Relaxed surfaces of CoBr2 (P-3m1)

Miller indices refer to the conventional cell with roughly a = 3.7 Å, c = 6.1 Å. A slab's termination, or an adsorbate's site, needn't be the most stable one. Unless it was free, the lattice is the bulk crystal's, which may come from another functional.

A (0001) slab (4 Br and 2 Co atoms), relaxed in r2SCAN+rVV10:
6
Lattice="3.7186 0 0 -1.8593 3.2204 0 0 0 22.9343" pbc="T T F"
Br 1.859 1.073 7.01
Co 0 0 8.436
Br 0 2.147 9.863
Br 1.859 1.073 13.071
Co 0 0 14.498
Br 0 2.147 15.924

A (01-13) slab (28 Br and 14 Co atoms), relaxed in r2SCAN+rVV10:
42
Lattice="3.7186 0 0 0 22.8105 0 0 0 25.5647" pbc="T T F"
Br 0 9.763 7.043
Br 1.859 21.168 7.043
Co 1.859 8.103 7.907
Co 0 19.508 7.907
Br 0 6.483 7.989
Br 1.859 17.888 7.989
Br 0 1.16 8.701
Br 1.859 12.566 8.701
Co 0 10.913 9.346
Co 1.859 22.318 9.346
Br 1.859 9.26 10.097
Br 0 20.666 10.097
Br 1.859 3.919 10.413
Br 0 15.324 10.413
Co 0 2.257 11.045
Co 1.859 13.663 11.045
Br 1.859 0.589 11.69
Br 0 11.994 11.69
Br 0 6.627 12.154
Br 1.859 18.032 12.154
Co 1.859 4.962 12.782
Co 0 16.368 12.782
Br 0 3.298 13.411
Br 1.859 14.703 13.411
Br 1.859 9.336 13.875
Br 0 20.741 13.875
Co 0 7.668 14.52
Co 1.859 19.073 14.52
Br 1.859 6.006 15.152
Br 0 17.411 15.152
Br 1.859 0.665 15.468
Br 0 12.07 15.468
Co 1.859 10.417 16.219
Co 0 21.822 16.219
Br 0 8.765 16.864
Br 1.859 20.17 16.864
Br 0 3.442 17.576
Br 1.859 14.847 17.576
Co 1.859 1.822 17.658
Co 0 13.227 17.658
Br 0 0.162 18.522
Br 1.859 11.567 18.522

A (01-12) slab (20 Br and 10 Co atoms), relaxed in r2SCAN+rVV10:
30
Lattice="3.7186 0 0 0 17.6889 0 0 0 23.4544" pbc="T T F"
Br 1.859 6.377 7.019
Br 1.859 15.222 7.019
Br 1.859 2.974 7.299
Br 1.859 11.819 7.299
Co 0 4.58 7.528
Co 0 13.424 7.528
Br 0 8.784 9.205
Br 0 17.629 9.205
Co 1.859 7.044 9.51
Co 1.859 15.889 9.51
Br 0 5.275 9.908
Br 0 14.12 9.908
Br 1.859 2.286 11.416
Br 1.859 11.13 11.416
Co 0 0.536 11.727
Co 0 9.381 11.727
Br 1.859 7.632 12.038
Br 1.859 16.476 12.038
Br 0 4.642 13.546
Br 0 13.486 13.546
Co 1.859 2.873 13.944
Co 1.859 11.717 13.944
Br 0 1.133 14.249
Br 0 9.977 14.249
Co 0 5.337 15.926
Co 0 14.182 15.926
Br 1.859 6.943 16.155
Br 1.859 15.787 16.155
Br 1.859 3.54 16.436
Br 1.859 12.384 16.436

A (11-22) slab (32 Br and 16 Co atoms), relaxed in r2SCAN+rVV10:
48
Lattice="6.4408 0 0 0 14.2223 0 0 0 26.6056" pbc="T T F"
Br 1.317 5.146 6.971
Br 1.317 12.257 6.971
Br 5.155 0.087 8.236
Co 3.231 5.802 8.213
Br 5.155 7.199 8.236
Co 3.231 12.913 8.213
Br 4.393 3.714 8.579
Br 4.393 10.826 8.579
Co 0.009 5.199 9.179
Co 0.009 12.31 9.179
Br 1.105 2.995 10.144
Br 1.105 10.106 10.144
Br 2.053 6.425 10.229
Br 2.053 13.536 10.229
Co 3.226 4.133 10.939
Co 3.226 11.244 10.939
Br 5.335 5.384 11.591
Br 5.335 12.495 11.591
Br 4.307 1.968 11.791
Br 4.307 9.079 11.791
Co 6.437 3.232 12.476
Co 6.437 10.343 12.476
Br 2.145 4.418 13.253
Br 2.145 11.529 13.253
Br 1.075 1.054 13.352
Br 1.075 8.165 13.353
Co 3.224 2.24 14.13
Co 3.224 9.351 14.13
Br 5.355 3.504 14.815
Br 5.355 10.615 14.815
Br 4.326 0.088 15.014
Br 4.326 7.199 15.014
Co 6.435 1.339 15.667
Co 6.435 8.45 15.667
Br 1.168 6.158 16.377
Br 1.168 13.269 16.377
Br 2.115 2.477 16.462
Br 2.115 9.588 16.462
Co 3.211 0.273 17.427
Co 3.211 7.384 17.427
Br 5.268 1.757 18.026
Br 5.268 8.869 18.026
Br 4.506 5.385 18.37
Co 6.43 6.781 18.393
Br 4.506 12.496 18.37
Co 6.43 13.892 18.393
Br 1.903 0.326 19.634
Br 1.903 7.437 19.634
